Relaxed crystal structures

In2TeSe2 (R-3m), relaxed in r2SCAN+rVV10:
{"group": "R-3m", "cell": {"a": 4.057, "c": 28.629}, "sites": [["Te", "3a", 0, 0, 0], ["In", "6c", 0, 0, 0.4048], ["Se", "6c", 0, 0, 0.2167]]}

Sn4TeSe3 (Cmc21), relaxed in r2SCAN+rVV10:
{"group": "Cmc2_1", "cell": {"a": 8.398, "b": 9.363, "c": 11.684}, "sites": [["Sn", "4a", 0, 0.1875, 0], ["Sn", "4a", 0, 0.3048, 0.4841], ["Sn", "8b", 0.2401, 0.0753, 0.7578], ["Te", "4a", 0, 0.364, 0.7336], ["Se", "4a", 0, 0.1246, 0.2333], ["Se", "8b", 0.2476, 0.3826, 0.0251]]}

Sb4TeSe5 (Cm), relaxed in r2SCAN+rVV10:
{"group": "Cm", "cell": {"a": 14.399, "b": 4.057, "c": 9.954, "beta": 96.52}, "sites": [["Sb", "2a", 0.115, 0, 0.438], ["Sb", "2a", 0.8826, 0, 0.5299], ["Sb", "2a", 0.2967, 0, 0.8524], ["Sb", "2a", 0.6916, 0, 0.1271], ["Te", "2a", 0.4768, 0, 0.7055], ["Se", "2a", 0.5319, 0, 0.2808], ["Se", "2a", 0.1224, 0, 0.9521], ["Se", "2a", 0.8671, 0, 0.0228], ["Se", "2a", 0.2712, 0, 0.3247], ["Se", "2a", 0.7242, 0, 0.6364]]}

As4TeSe5 (Cm), relaxed in r2SCAN+rVV10:
{"group": "Cm", "cell": {"a": 14.026, "b": 3.791, "c": 9.523, "beta": 94.53}, "sites": [["As", "2a", 0.1175, 0, 0.43], ["As", "2a", 0.8826, 0, 0.5619], ["As", "2a", 0.2924, 0, 0.8617], ["As", "2a", 0.7025, 0, 0.1372], ["Te", "2a", 0.474, 0, 0.7203], ["Se", "2a", 0.5364, 0, 0.2909], ["Se", "2a", 0.1312, 0, 0.9668], ["Se", "2a", 0.8629, 0, 0.0309], ["Se", "2a", 0.2695, 0, 0.3265], ["Se", "2a", 0.7295, 0, 0.6617]]}

Sb2TeSe2 (Pnma), relaxed in r2SCAN+D4:
{"group": "Pnma", "cell": {"a": 12.526, "b": 4.079, "c": 11.729}, "sites": [["Sb", "4c", 0.5305, 0.25, 0.1679], ["Sb", "4c", 0.6413, 0.75, 0.4694], ["Se", "4c", 0.6212, 0.75, 0.0526], ["Te", "4c", 0.7213, 0.25, 0.3056], ["Se", "4c", 0.4569, 0.75, 0.3697]]}

As2TeSe2 (Pnma), relaxed in r2SCAN+rVV10:
{"group": "Pnma", "cell": {"a": 12.141, "b": 3.826, "c": 11.364}, "sites": [["As", "4c", 0.546, 0.25, 0.1715], ["As", "4c", 0.6306, 0.75, 0.4637], ["Se", "4c", 0.6248, 0.75, 0.0548], ["Te", "4c", 0.7205, 0.25, 0.3128], ["Se", "4c", 0.4561, 0.75, 0.3676]]}

In4TeSe3 (R3m), relaxed in r2SCAN+rVV10:
{"group": "R3m", "cell": {"a": 8.187, "c": 25.8}, "sites": [["In", "3a", 0, 0, 0], ["In", "9b", 0.4968, 0.5032, 0.0012], ["In", "3a", 0, 0, 0.1083], ["In", "9b", 0.4967, 0.5033, 0.1091], ["Te", "3a", 0, 0, 0.8325], ["Se", "9b", 0.4989, 0.5011, 0.8237], ["Te", "3a", 0, 0, 0.6109], ["Se", "9b", 0.5005, 0.4995, 0.6193]]}

Hg3TeSe2 (C2), relaxed in r2SCAN+D4:
{"group": "C2", "cell": {"a": 7.81, "b": 4.399, "c": 9.954, "beta": 88.8}, "sites": [["Hg", "2a", 0, 0.68, 0], ["Hg", "4c", 0.3445, 0.6201, 0.3247], ["Te", "2b", 0, 0.4907, 0.5], ["Se", "4c", 0.248, 0.708, 0.8374]]}

Sb4TeSe5 (P21/c), relaxed in r2SCAN+rVV10:
{"group": "P2_1/c", "cell": {"a": 8.064, "b": 11.677, "c": 12.273, "beta": 89.94}, "sites": [["Sb", "4e", 0.1274, 0.1649, 0.5306], ["Sb", "4e", 0.623, 0.1738, 0.5302], ["Sb", "4e", 0.3793, 0.465, 0.6444], ["Sb", "4e", 0.8706, 0.4656, 0.6423], ["Te", "4e", 0.1239, 0.3018, 0.7254], ["Se", "4e", 0.6256, 0.3093, 0.7071], ["Se", "4e", 0.3793, 0.0524, 0.6265], ["Se", "4e", 0.871, 0.054, 0.6233], ["Se", "4e", 0.3741, 0.3684, 0.4539], ["Se", "4e", 0.8756, 0.3722, 0.4503]]}
